Relaxed structures from a DFT study of the aqueous equilibrium [Cu(C2H5O7P2)(H2O)4]⁻ ⇌ [Cu(C2H5O7P2)(OH)(H2O)2]²⁻ + H2O + H⁺; ligand, in any protonation state: 1-hydroxyethane-1,1-diphosphonate

They can include metastable forms and fragments. Learned potentials proposed many of the starting structures.

A dissolved species (2 C, 1 Cu, 10 H, 10 O and 2 P atoms, charge -2, doublet), relaxed in B3LYP-D4 in a continuum of water:
25
pbc="F F F"
Cu -1.502 1.293 0.879
O -1.366 0.706 -0.981
P -0.746 -0.694 -1.236
O -1.646 -1.778 -0.643
O -0.365 -0.887 -2.696
C 0.837 -0.688 -0.242
C 1.39 -2.102 -0.08
O 0.54 -0.11 1.055
P 2.109 0.42 -1.018
O 2.164 -0.158 -2.523
O 1.589 1.843 -1.039
O 3.458 0.214 -0.394
H 1.592 -2.561 -1.058
H 0.656 -2.732 0.447
H 2.325 -2.09 0.499
O -0.328 2.885 0.352
O -1.807 2.078 2.571
O -2.634 -0.389 1.34
H 0.279 -0.823 1.659
H 1.238 -0.418 -2.816
H 0.063 3.288 1.143
H 0.442 2.494 -0.177
H -2.32 1.461 3.112
H -3.583 -0.216 1.243
H -2.384 -1.037 0.605

A dissolved species (2 C, 1 Cu, 8 H, 9 O and 2 P atoms, charge -2, doublet), relaxed in B3LYP-D4 in a continuum of water:
22
pbc="F F F"
Cu 0.081 -1.963 -0.508
O -1.181 -0.62 -1.152
P -1.535 0.533 -0.152
O -2.056 -0.064 1.148
O -2.4 1.588 -0.805
C 0.116 1.395 0.145
C 0.64 1.2 1.567
O -0.067 2.801 -0.097
P 1.375 0.778 -1.065
O 1.617 -0.712 -0.793
O 2.596 1.638 -1.078
O 0.665 0.924 -2.511
H 0.811 0.136 1.783
H -0.092 1.586 2.291
H 1.589 1.74 1.704
O -1.402 -2.594 0.814
O 1.088 -3.532 -0.323
H 1.999 -3.358 -0.602
H -1.756 -1.697 1.101
H -0.93 2.887 -0.548
H -1.031 -3.014 1.606
H -0.129 0.347 -2.527

A dissolved species (2 C, 1 Cu, 8 H, 9 O and 2 P atoms, charge -2, doublet), relaxed in B3LYP-D4 in a continuum of water:
22
pbc="F F F"
Cu 1.546 1.603 0.506
O -2.616 0.351 1.522
P -1.227 0.224 0.985
O -0.499 -1.015 1.707
O -0.368 1.485 1.138
C -1.186 -0.24 -0.808
C -2.092 -1.434 -1.087
O -1.696 0.878 -1.559
P 0.572 -0.565 -1.341
O 1.231 0.845 -1.233
O 0.59 -1.084 -2.753
O 1.175 -1.5 -0.277
H -1.754 -2.321 -0.533
H -2.082 -1.67 -2.161
H -3.127 -1.21 -0.785
O 2.216 2.8 1.764
O 3.021 0.072 0.846
H 0.245 -1.347 1.12
H -1.048 1.601 -1.51
H 1.496 3.305 2.169
H 3.132 -0.094 1.795
H 2.472 -0.683 0.494

A dissolved species (2 C, 1 Cu, 10 H, 10 O and 2 P atoms, charge -2, doublet), relaxed in B3LYP-D4 in a continuum of water:
25
pbc="F F F"
Cu 1.994 -0.075 -0.165
O 0.117 -1.37 -0.524
P -1.008 -0.558 -1.144
O -0.398 0.37 -2.293
O -2.167 -1.319 -1.732
C -1.68 0.617 0.139
C -2.752 -0.089 0.978
O -2.266 1.753 -0.534
P -0.356 1.301 1.274
O 0.938 1.481 0.426
O -0.119 0.241 2.357
O -0.855 2.63 1.793
H -3.089 0.561 1.801
H -2.374 -1.026 1.409
H -3.621 -0.328 0.346
O 2.103 0.616 -1.974
O 2.147 -0.728 1.749
O 3.408 -1.493 -0.673
H -2.991 1.435 -1.096
H 0.631 0.518 -2.208
H 2.276 1.568 -1.92
H 1.238 -0.421 2.12
H 2.16 -1.696 1.814
H 3.423 -1.612 -1.638
H 3.241 -2.376 -0.304

A dissolved species (2 C, 1 Cu, 12 H, 11 O and 2 P atoms, charge -2, doublet), relaxed in B3LYP-D4 in a continuum of water:
28
pbc="F F F"
Cu 0.723 -0.899 -2.015
O 0.924 -0.958 -0.044
P -0.195 -0.96 0.984
O 0.304 -2.044 2.076
O -1.557 -1.343 0.47
C -0.24 0.654 1.875
C 0.949 0.772 2.828
O -1.434 0.651 2.688
P -0.286 2.132 0.714
O -1.47 1.878 -0.228
O -0.494 3.341 1.611
O 1.062 2.165 -0.019
H 0.959 1.768 3.295
H 0.884 0.014 3.622
H 1.896 0.632 2.29
O -1.11 0.492 -2.394
O 1.18 -1.268 -3.819
O 1.945 0.737 -1.94
O -0.736 -2.409 -1.902
H -0.35 -3.287 -1.751
H -1.265 1.026 -1.55
H 0.524 -1.877 -4.187
H 1.571 1.324 -1.181
H -2.208 0.671 2.103
H -1.896 -0.065 -2.487
H 1.868 1.259 -2.753
H -0.351 -2.232 2.77
H -1.197 -2.173 -1.054

A dissolved species (2 C, 1 Cu, 8 H, 9 O and 2 P atoms, charge -2, doublet), relaxed in B3LYP-D4 in a continuum of water:
22
pbc="F F F"
Cu 1.656 -0.211 -0.98
O 0.371 1.109 -1.587
P -1.067 0.615 -1.19
O -1.217 -0.85 -1.616
O -2.123 1.551 -1.725
C -1.122 0.644 0.684
C -1.354 2.07 1.177
O -2.266 -0.137 1.1
P 0.396 -0.072 1.517
O 1.627 0.591 0.797
O 0.411 -1.575 1.21
O 0.363 0.288 2.982
H -2.276 2.482 0.742
H -1.443 2.087 2.273
H -0.516 2.721 0.889
O 1.166 -1.314 -2.62
O 2.618 -1.843 -0.215
H 1.457 -2.236 -2.537
H 1.889 -1.978 0.467
H -2.157 -1.035 0.749
H 0.177 -1.305 -2.413
H 3.408 -1.601 0.297

A dissolved species (2 C, 1 Cu, 10 H, 10 O and 2 P atoms, charge -2, doublet), relaxed in B3LYP-D4 in a continuum of water:
25
pbc="F F F"
Cu -0.502 -1.311 -1.171
O 0.633 -1.473 0.485
P 1.281 -0.442 1.407
O 2.504 0.269 0.645
O 1.783 -0.977 2.71
C 0.059 0.919 1.61
C -1.175 0.421 2.369
O 0.723 1.96 2.352
P -0.393 1.581 -0.073
O -1.224 0.459 -0.744
O 0.939 1.784 -0.821
O -1.189 2.845 0.144
H -0.89 0.098 3.382
H -1.651 -0.423 1.852
H -1.913 1.233 2.458
O 1.119 -0.221 -2.611
O -0.153 -3.118 -1.65
O -1.988 -1.343 -2.667
H 1.971 -0.657 -2.465
H -1.729 -1.916 -3.407
H 0.494 -3.465 -1.019
H 2.119 0.903 -0.034
H 0.155 2.748 2.327
H 1.139 0.584 -2.029
H -2.112 -0.459 -3.049

A dissolved species (2 C, 1 Cu, 10 H, 10 O and 2 P atoms, charge -2, doublet), relaxed in B3LYP-D4 in a continuum of water:
25
pbc="F F F"
Cu -1.211 0.693 0.65
O -1.057 0.217 -1.252
P -0.226 -1.105 -1.377
O -0.727 -2.117 -0.338
O -0.224 -1.613 -2.801
C 1.528 -0.655 -0.903
C 2.192 0.107 -2.048
O 2.271 -1.885 -0.731
P 1.671 0.328 0.683
O 0.595 1.46 0.586
O 1.308 -0.622 1.832
O 3.064 0.911 0.765
H 2.164 -0.486 -2.973
H 3.241 0.329 -1.804
H 1.673 1.059 -2.233
O -2.656 -0.799 0.846
O -2.606 2.418 0.661
O -0.91 0.477 2.694
H 1.873 -2.372 0.008
H -3.386 -0.661 0.221
H -2.059 -1.486 0.407
H -2.576 2.92 1.491
H -2.372 3.063 -0.025
H -1.537 -0.166 3.063
H -0.035 -0.016 2.579

A dissolved species (2 C, 1 Cu, 12 H, 11 O and 2 P atoms, charge -2, doublet), relaxed in B3LYP-D4 in a continuum of water:
28
pbc="F F F"
Cu -0.467 -1.059 -1.779
O -1.774 0.743 1.156
P -0.553 1.645 1.365
O -0.752 2.673 2.46
O -0.081 2.272 0.029
C 0.853 0.527 1.915
C 0.362 -0.525 2.913
O 1.827 1.392 2.542
P 1.707 -0.285 0.492
O 0.729 -1.234 -0.194
O 2.059 0.935 -0.486
O 2.985 -0.915 0.96
H -0.149 -0.037 3.757
H 1.215 -1.099 3.311
H -0.338 -1.228 2.442
O -1.033 1.132 -2.166
O -1.782 -1.82 -3.257
O -2.073 -1.092 -0.556
O 0.914 -1.169 -3.073
H -1.434 -1.66 -4.15
H -2.104 -1.921 -0.055
H -0.46 1.444 -2.882
H 1.759 -1.032 -2.623
H 2.605 0.855 2.763
H -1.935 -0.35 0.15
H 1.284 1.589 -0.448
H -2.655 -1.395 -3.239
H -0.711 1.613 -1.349

A dissolved species (2 C, 1 Cu, 10 H, 10 O and 2 P atoms, charge -2, doublet), relaxed in B3LYP-D4 in a continuum of water:
25
pbc="F F F"
Cu -0.506 -2.05 0.707
O -1.099 3.029 -1.783
P -0.573 1.619 -1.803
O 0.477 1.501 -3.023
O -1.607 0.518 -1.907
C 0.492 1.363 -0.307
C -0.374 1.276 0.954
O 1.389 2.489 -0.206
P 1.601 -0.119 -0.519
O 0.649 -1.333 -0.655
O 2.455 -0.24 0.739
O 2.364 0.106 -1.816
H -1.101 0.453 0.901
H 0.26 1.134 1.841
H -0.946 2.209 1.082
O -1.64 -3.061 1.813
O -2.037 -1.683 -0.585
O 0.969 -1.869 2.124
H 1.664 -1.27 1.691
H -1.215 -3.197 2.672
H -1.864 -0.817 -1.08
H 1.268 0.937 -2.757
H 0.857 3.301 -0.257
H 1.405 -2.715 2.309
H -2.888 -1.58 -0.131

A dissolved species (2 C, 1 Cu, 8 H, 9 O and 2 P atoms, charge -2, doublet), relaxed in B3LYP-D4 in a continuum of water:
22
pbc="F F F"
Cu 0.34 -2.098 0.312
O -0.448 -0.812 1.501
P -1.147 0.443 0.899
O -2.017 0.014 -0.3
O -1.852 1.269 1.941
C 0.238 1.472 0.192
C 1.296 1.788 1.254
O -0.319 2.686 -0.346
P 1.007 0.583 -1.23
O 1.502 -0.761 -0.695
O 2.033 1.408 -1.938
O -0.234 0.343 -2.225
H 0.831 2.32 2.098
H 1.763 0.872 1.639
H 2.08 2.431 0.827
O 1.279 -3.633 -0.171
O -1.616 -2.612 -0.381
H -1.954 -1.672 -0.449
H 0.663 -4.363 -0.327
H -0.8 3.138 0.366
H -1.594 -2.958 -1.286
H -1.054 0.144 -1.681

A dissolved species (2 C, 1 Cu, 10 H, 10 O and 2 P atoms, charge -2, doublet), relaxed in B3LYP-D4 in a continuum of water:
25
pbc="F F F"
Cu -0.622 0.525 -2.38
O -1.613 -0.009 -0.822
P -1.595 0.537 0.634
O -2.821 0.079 1.398
O -1.333 2.04 0.638
C -0.189 -0.316 1.542
C 0.286 0.565 2.705
O -0.711 -1.557 2.06
P 1.227 -0.77 0.448
O 2.37 -1.298 1.476
O 0.845 -1.924 -0.448
O 1.807 0.468 -0.179
H 0.81 1.461 2.344
H 0.969 -0.004 3.352
H -0.574 0.889 3.311
O 0.2 2.196 -1.469
O -0.177 1.126 -4.098
O -0.296 -1.479 -2.742
H -0.41 2.332 -0.679
H -0.174 0.381 -4.716
H 0.164 -1.741 -1.88
H 2.195 -2.189 1.823
H -1.672 -1.414 2.169
H 0.356 -1.615 -3.448
H 0.956 1.715 -1.041

A dissolved species (2 C, 1 Cu, 6 H, 8 O and 2 P atoms, charge -2, doublet), relaxed in B3LYP-D4 in a continuum of water:
19
pbc="F F F"
Cu -2.165 1.067 -0.248
O -1.417 -0.532 -1.048
P -0.257 -1.387 -0.502
O -0.764 -2.201 0.778
O 0.318 -2.337 -1.501
C 1.017 -0.239 0.187
C 1.572 0.675 -0.907
O 2.065 -1.032 0.772
P 0.269 0.735 1.593
O -0.789 1.644 0.884
O -0.414 -0.297 2.491
O 1.337 1.57 2.248
H 2.07 0.075 -1.685
H 0.775 1.263 -1.382
H 2.31 1.369 -0.477
O -3.843 1.295 -0.947
H -3.84 1.445 -1.905
H 2.505 -1.533 0.067
H -0.749 -1.578 1.583

A dissolved species (2 C, 1 Cu, 8 H, 9 O and 2 P atoms, charge -2, doublet), relaxed in B3LYP-D4 in a continuum of water:
22
pbc="F F F"
Cu 0.263 -2.106 0.266
O -0.386 -0.773 1.484
P -1.043 0.52 0.917
O -2.015 0.144 -0.219
O -1.623 1.394 1.997
C 0.355 1.457 0.114
C 1.508 1.69 1.095
O -0.155 2.711 -0.377
P 0.954 0.529 -1.364
O 1.386 -0.852 -0.871
O 1.987 1.283 -2.138
O -0.366 0.391 -2.27
H 1.144 2.241 1.976
H 1.943 0.742 1.436
H 2.298 2.287 0.614
O 1.089 -3.71 -0.19
O -1.736 -2.486 -0.469
H -2.275 -2.984 0.165
H 0.428 -4.363 -0.465
H -0.553 3.185 0.371
H -2.047 -1.537 -0.403
H -1.156 0.238 -1.669

A dissolved species (2 C, 1 Cu, 10 H, 10 O and 2 P atoms, charge -2, doublet), relaxed in B3LYP-D4 in a continuum of water:
25
pbc="F F F"
Cu -1.145 -1.358 1.254
O -1.78 -0.335 -0.292
P -0.763 -0.085 -1.435
O -0.382 -1.408 -2.094
O -1.226 1.011 -2.382
C 0.758 0.563 -0.565
C 1.979 0.518 -1.484
O 0.945 -0.329 0.556
P 0.473 2.288 0.064
O -0.676 2.285 1.053
O 0.024 3.066 -1.278
O 1.761 2.894 0.545
H 1.839 1.162 -2.364
H 2.152 -0.511 -1.829
H 2.875 0.864 -0.946
O -0.812 -2.352 2.828
O -0.678 -2.956 0.006
O -1.626 0.279 2.389
H -0.486 -3.229 2.578
H -1.242 1.075 1.894
H -0.564 -2.509 -0.894
H -0.564 2.46 -1.822
H -1.169 0.244 3.244
H 1.734 -0.073 1.06
H -1.428 -3.564 -0.086

A dissolved species (2 C, 1 Cu, 10 H, 10 O and 2 P atoms, charge -2, doublet), relaxed in B3LYP-D4 in a continuum of water:
25
pbc="F F F"
Cu -1.232 -1.302 1.266
O -1.787 -0.271 -0.306
P -0.737 -0.076 -1.432
O -0.401 -1.422 -2.07
O -1.135 1.025 -2.401
C 0.793 0.518 -0.539
C 2.034 0.385 -1.423
O 0.906 -0.346 0.613
P 0.577 2.272 0.035
O -0.596 2.345 0.991
O 0.202 3.036 -1.336
O 1.88 2.827 0.536
H 1.946 1.005 -2.327
H 2.166 -0.662 -1.73
H 2.931 0.707 -0.873
O -0.989 -2.329 2.834
O -0.955 -2.922 0.007
O -1.508 0.384 2.43
H -0.868 -3.26 2.597
H -2.45 0.557 2.584
H -0.206 -3.473 0.285
H -0.408 2.447 -1.875
H -1.173 1.16 1.871
H 1.693 -0.112 1.131
H -0.687 -2.494 -0.869

A dissolved species (2 C, 1 Cu, 10 H, 10 O and 2 P atoms, charge -2, doublet), relaxed in B3LYP-D4 in a continuum of water:
25
pbc="F F F"
Cu -1.149 -1.315 1.283
O -1.748 -0.255 -0.252
P -0.73 -0.042 -1.403
O -0.417 -1.375 -2.078
O -1.148 1.082 -2.337
C 0.826 0.524 -0.537
C 2.044 0.401 -1.452
O 0.96 -0.368 0.593
P 0.64 2.267 0.08
O -0.507 2.331 1.068
O 0.234 3.061 -1.266
O 1.961 2.801 0.555
H 1.941 1.042 -2.339
H 2.16 -0.64 -1.787
H 2.957 0.702 -0.917
O -0.93 -2.384 2.826
O -0.758 -2.922 0.011
O -1.408 0.35 2.487
H -0.701 -3.283 2.548
H -2.348 0.522 2.652
H -0.631 -2.472 -0.885
H -0.395 2.488 -1.8
H -1.077 1.133 1.937
H 1.763 -0.156 1.095
H -1.539 -3.492 -0.08

A dissolved species (2 C, 1 Cu, 10 H, 10 O and 2 P atoms, charge -2, doublet), relaxed in B3LYP-D4 in a continuum of water:
25
pbc="F F F"
Cu -0.01 -1.181 -1.853
O -2.289 1.761 1.839
P -1.558 0.463 1.657
O -1.083 -0.049 3.111
O -2.318 -0.643 0.953
C 0.072 0.724 0.807
C 0.796 1.928 1.405
O -0.239 0.966 -0.589
P 1.135 -0.811 0.898
O 0.447 -1.819 -0.061
O 2.514 -0.435 0.361
O 1.104 -1.296 2.34
H 0.164 2.827 1.356
H 1.061 1.746 2.457
H 1.727 2.119 0.848
O -0.334 -0.748 -3.665
O 2.016 -0.879 -2.176
O -1.949 -1.626 -1.401
H -0.275 -0.639 3.013
H 0.469 1.509 -0.971
H -1.283 -0.734 -3.853
H 2.165 -0.104 -2.74
H 2.369 -0.646 -1.26
H -2.112 -1.229 -0.48
H -2.589 -1.203 -1.994

A dissolved species (2 C, 1 Cu, 10 H, 10 O and 2 P atoms, charge -2, doublet), relaxed in B3LYP-D4 in a continuum of water:
25
pbc="F F F"
Cu 1.329 -1.133 0.556
O 1.08 -0.13 -1.09
P -0.322 -0.139 -1.79
O -0.219 0.453 -3.179
O -0.91 -1.556 -1.754
C -1.393 0.965 -0.744
C -1.142 2.437 -1.093
O -2.769 0.635 -1.05
P -1.166 0.691 1.1
O -0.694 -0.753 1.328
O -0.094 1.684 1.592
O -2.556 0.968 1.662
H -1.715 3.096 -0.421
H -1.46 2.635 -2.127
H -0.078 2.696 -1.002
O 0.725 -2.873 -0.318
O 2.022 -2.235 2.124
O 2.141 0.503 1.457
H 1.279 1.076 1.546
H 2.828 -1.873 2.529
H 0.026 -2.477 -0.96
H -3.257 0.773 -0.214
H 1.415 -3.262 -0.879
H 2.226 -3.159 1.902
H 2.702 0.977 0.825

A dissolved species (2 C, 1 Cu, 10 H, 10 O and 2 P atoms, charge -2, doublet), relaxed in B3LYP-D4 in a continuum of water:
25
pbc="F F F"
Cu -2.12 -0.299 -0.518
O 0.719 -2.489 0.332
P 1.806 -1.432 0.338
O 2.447 -1.326 1.815
O 2.925 -1.627 -0.644
C 1.038 0.248 0.126
C 2.119 1.324 0.008
O 0.206 0.245 -1.055
P -0.133 0.623 1.531
O -1.348 -0.308 1.283
O 0.602 0.277 2.816
O -0.558 2.083 1.391
H 2.778 1.112 -0.848
H 2.739 1.364 0.915
H 1.653 2.308 -0.141
O -3.033 -0.429 -2.17
O -2.573 1.698 -0.24
O -1.689 -2.298 -0.602
H 1.823 -0.803 2.404
H 0.741 0.058 -1.843
H -3.389 0.436 -2.42
H -2.496 2.211 -1.06
H -1.832 2.018 0.37
H -1.686 -2.604 -1.522
H -0.738 -2.391 -0.266

A dissolved species (2 C, 1 Cu, 10 H, 10 O and 2 P atoms, charge -2, doublet), relaxed in B3LYP-D4 in a continuum of water:
25
pbc="F F F"
Cu -0.094 -1.044 -1.905
O -2.192 1.849 1.927
P -1.523 0.526 1.695
O -1.059 -0.055 3.125
O -2.34 -0.521 0.964
C 0.108 0.739 0.834
C 0.897 1.884 1.466
O -0.205 1.047 -0.549
P 1.092 -0.85 0.854
O 0.35 -1.775 -0.146
O 2.488 -0.522 0.328
O 1.041 -1.397 2.274
H 0.308 2.812 1.461
H 1.166 1.649 2.506
H 1.828 2.051 0.903
O -0.434 -0.633 -3.719
O 1.925 -0.614 -2.231
O -2.051 -1.402 -1.441
H -0.289 -0.689 2.994
H 0.51 1.593 -0.912
H -1.369 -0.771 -3.93
H 2.314 -0.592 -1.299
H 2.373 -1.337 -2.697
H -2.18 -1.044 -0.499
H -2.666 -0.905 -2.002

A dissolved species with 12 outer waters (2 C, 1 Cu, 34 H, 22 O and 2 P atoms, charge -2, doublet), relaxed in B3LYP-D4 in a continuum of water:
61
pbc="F F F"
Cu -0.563 -1.31 -0.882
O 0.721 -1.309 0.671
P 1.537 -0.209 1.341
O 2.635 0.355 0.327
O 2.247 -0.661 2.591
C 0.423 1.235 1.638
C -0.643 0.888 2.681
O 1.273 2.296 2.099
P -0.353 1.676 0.001
O -1.229 0.461 -0.378
O 0.826 1.845 -0.972
O -1.204 2.919 0.171
H -0.168 0.69 3.652
H -1.221 0.002 2.385
H -1.339 1.733 2.798
O 0.648 -0.257 -2.649
O 0.075 -3.052 -1.439
O -2.341 -1.584 -1.857
H 1.449 -0.828 -2.679
H -2.237 -2.289 -2.539
H 0.145 -3.64 -0.673
H 2.184 0.945 -0.339
H 0.872 3.183 1.94
H 0.872 0.553 -2.128
H -2.662 -0.759 -2.322
O 3.245 -3.296 2.268
H 3.051 -2.343 2.397
H 2.349 -3.672 2.168
O -1.506 -3.676 -3.424
H -1.979 -4.506 -3.265
H -0.851 -3.587 -2.663
O -0.852 0.88 -4.61
H -0.906 0.318 -5.397
H -0.25 0.399 -3.989
O -3.785 0.264 0.534
H -2.838 0.28 0.249
H -4.163 -0.497 0.07
O 0.724 -2.065 4.429
H 1.284 -1.518 3.828
H 1.35 -2.477 5.043
O -3.625 2.571 -1.131
H -2.753 2.792 -0.722
H -3.941 1.844 -0.555
O 2.448 -2.324 -2.368
H 2.653 -2.844 -3.158
H 1.593 -2.71 -2.008
O -3.171 0.625 -3.125
H -3.259 1.37 -2.487
H -2.373 0.82 -3.672
O 0.372 4.812 1.313
H -0.354 4.29 0.894
H 1.06 4.804 0.609
O 2.149 4.223 -0.79
H 1.999 4.711 -1.613
H 1.675 3.361 -0.913
O 2.701 1.463 4.371
H 2.189 2 3.731
H 2.692 0.597 3.913
O 0.345 -3.659 2.105
H 0.354 -3.264 3.003
H 0.427 -2.868 1.527

A dissolved species with 12 outer waters (2 C, 1 Cu, 34 H, 22 O and 2 P atoms, charge -2, doublet), relaxed in B3LYP-D4 in a continuum of water:
61
pbc="F F F"
Cu -0.975 -1.14 -0.69
O 0.261 -1.351 0.909
P 0.975 -0.371 1.836
O 2.136 0.4 1.038
O 1.59 -1.01 3.047
C -0.226 0.969 2.237
C -1.392 0.408 3.058
O 0.499 1.969 2.967
P -0.813 1.701 0.623
O -1.662 0.604 -0.068
O 0.459 1.999 -0.19
O -1.653 2.927 0.927
H -1.022 0.021 4.019
H -1.901 -0.404 2.523
H -2.125 1.202 3.26
O 0.569 -0.021 -2.062
O -0.58 -2.915 -1.323
O -2.651 -1.259 -1.912
H 1.416 -0.5 -1.923
H -2.419 -1.793 -2.71
H 0.304 -3.214 -1.072
H 1.71 1.102 0.457
H -0.109 2.711 3.202
H 0.633 0.772 -1.477
H -2.917 -0.365 -2.232
O 1.778 0.768 5.189
H 1.306 1.391 4.599
H 1.839 -0.01 4.595
O -0.722 1.677 -3.897
H -0.423 2.489 -3.42
H -0.224 0.962 -3.447
O -1.25 4.082 3.303
H -1.535 3.754 2.41
H -1.986 3.87 3.898
O -0.003 3.804 -2.245
H 0.248 3.198 -1.507
H -0.915 4.078 -1.999
O -3.002 1.436 -2.332
H -2.247 1.54 -2.962
H -2.558 1.29 -1.465
O 3.507 -2.93 2.635
H 2.833 -2.24 2.855
H 3.413 -3.603 3.326
O 5.479 -1.339 -2.316
H 4.572 -1.295 -1.93
H 5.363 -1.09 -3.245
O 2.958 -1.237 -1.206
H 2.707 -2.097 -0.788
H 2.905 -0.614 -0.454
O -2.561 -4.452 -0.39
H -1.806 -3.888 -0.721
H -3.352 -4.037 -0.765
O 2.059 -3.382 0.294
H 1.351 -2.761 0.58
H 2.666 -3.386 1.069
O -1.501 -2.923 -3.763
H -1.985 -3.748 -3.913
H -1.027 -3.047 -2.884
O -2.665 4.157 -1.308
H -2.988 3.369 -1.789
H -2.343 3.773 -0.455

A dissolved species with 12 outer waters (2 C, 1 Cu, 36 H, 23 O and 2 P atoms, charge -2, doublet), relaxed in B3LYP-D4 in a continuum of water:
64
pbc="F F F"
Cu 0.213 -1.53 -0.858
O 0.632 -1.223 1.099
P 0.899 0.046 1.906
O 2.218 0.763 1.348
O 1.067 -0.196 3.378
C -0.456 1.246 1.527
C -1.792 0.717 2.056
O -0.1 2.477 2.179
P -0.494 1.47 -0.316
O -0.88 0.105 -0.916
O 0.937 1.888 -0.674
O -1.539 2.518 -0.67
H -1.752 0.619 3.15
H -2.031 -0.265 1.626
H -2.6 1.416 1.797
O 2.698 0.809 -2.426
O 1.579 -2.883 -0.981
O -0.187 -1.673 -2.865
H 3.061 0.047 -1.917
H 0.402 -2.35 -3.279
H 1.507 -3.519 -0.242
H 1.977 1.274 0.519
H -0.317 3.273 1.639
H 2.067 1.223 -1.79
H -0.006 -0.809 -3.329
O -1.633 -2.966 -0.384
H -1.606 -3.124 0.579
H -2.397 -2.37 -0.536
O -0.672 -3.265 2.265
H -0.187 -2.494 1.878
H -0.779 -2.998 3.204
O -4.217 1.873 -0.689
H -4.143 0.905 -0.804
H -3.273 2.156 -0.665
O -0.629 -1.907 4.708
H -0.009 -1.277 4.265
H -0.112 -2.301 5.427
O 1.235 4.38 -1.652
H 2.17 4.555 -1.832
H 1.207 3.463 -1.271
O -0.669 4.74 0.587
H -1.148 4.064 0.047
H 0.118 4.918 0.039
O 3.595 -1.179 -0.656
H 3.333 -0.654 0.12
H 2.872 -1.87 -0.742
O 1.283 -4.854 1.151
H 2.068 -4.86 1.719
H 0.597 -4.377 1.676
O -3.381 -0.855 -1.103
H -3.569 -1.023 -2.039
H -2.487 -0.426 -1.093
O 0.332 2.017 4.927
H 0.66 1.162 4.575
H 0.063 2.453 4.094
O 1.602 -3.666 -3.448
H 1.169 -4.526 -3.551
H 1.646 -3.5 -2.449
O -0.769 3.077 -3.323
H -0.013 3.628 -3.038
H -1.21 2.881 -2.466
O 0.488 0.638 -4.078
H 0.017 1.461 -3.811
H 1.346 0.676 -3.593

A dissolved species with 12 outer waters (2 C, 1 Cu, 36 H, 23 O and 2 P atoms, charge -2, doublet), relaxed in B3LYP-D4 in a continuum of water:
64
pbc="F F F"
Cu -0.947 -0.78 -0.802
O 0.24 -0.614 0.854
P 0.702 0.54 1.738
O 1.84 1.381 0.985
O 1.235 0.125 3.08
C -0.689 1.735 1.865
C -1.863 1.122 2.632
O -0.153 2.872 2.553
P -1.169 2.22 0.126
O -1.833 0.968 -0.505
O 0.142 2.569 -0.59
O -2.158 3.37 0.212
H -1.553 0.874 3.658
H -2.23 0.212 2.143
H -2.693 1.843 2.683
O 0.529 0.467 -2.265
O -0.24 -2.526 -1.231
O -2.31 -1.181 -2.362
H 1.444 0.092 -2.29
H -1.845 -1.637 -3.081
H 0.418 -2.809 -0.578
H 1.399 1.929 0.26
H -0.859 3.553 2.653
H 0.546 1.28 -1.707
H -2.663 -0.343 -2.752
O -2.788 -1.879 0.675
H -2.363 -2.016 1.534
H -2.722 -2.751 0.222
O -2.248 -4.169 -0.815
H -1.458 -3.586 -1.05
H -2.799 -4.184 -1.611
O 4.519 0.514 1.091
H 4.459 0.296 2.05
H 3.639 0.906 0.915
O -3.613 4.055 -2.023
H -3.534 3.216 -2.521
H -3.096 3.863 -1.204
O 2.889 -0.874 -2.578
H 2.34 -1.598 -2.962
H 3.276 -1.247 -1.748
O 3.893 0.007 3.754
H 4.03 -0.917 4.012
H 2.931 0.063 3.532
O -0.669 1.5 -4.461
H -0.701 0.842 -5.171
H -0.157 1.067 -3.729
O 4.009 -1.861 -0.25
H 4.243 -1.037 0.242
H 3.263 -2.252 0.265
O 0.985 -2.637 -3.545
H 1.201 -3.567 -3.707
H 0.49 -2.626 -2.665
O -2.992 1.394 -2.955
H -2.216 1.525 -3.551
H -2.6 1.383 -2.048
O 1.788 -2.837 1.072
H 1.252 -2.012 0.99
H 1.812 -2.968 2.045
O 1.453 -2.522 3.846
H 2.221 -2.544 4.437
H 1.342 -1.569 3.614
O -2.152 4.817 2.455
H -2.937 4.593 2.978
H -2.279 4.354 1.584
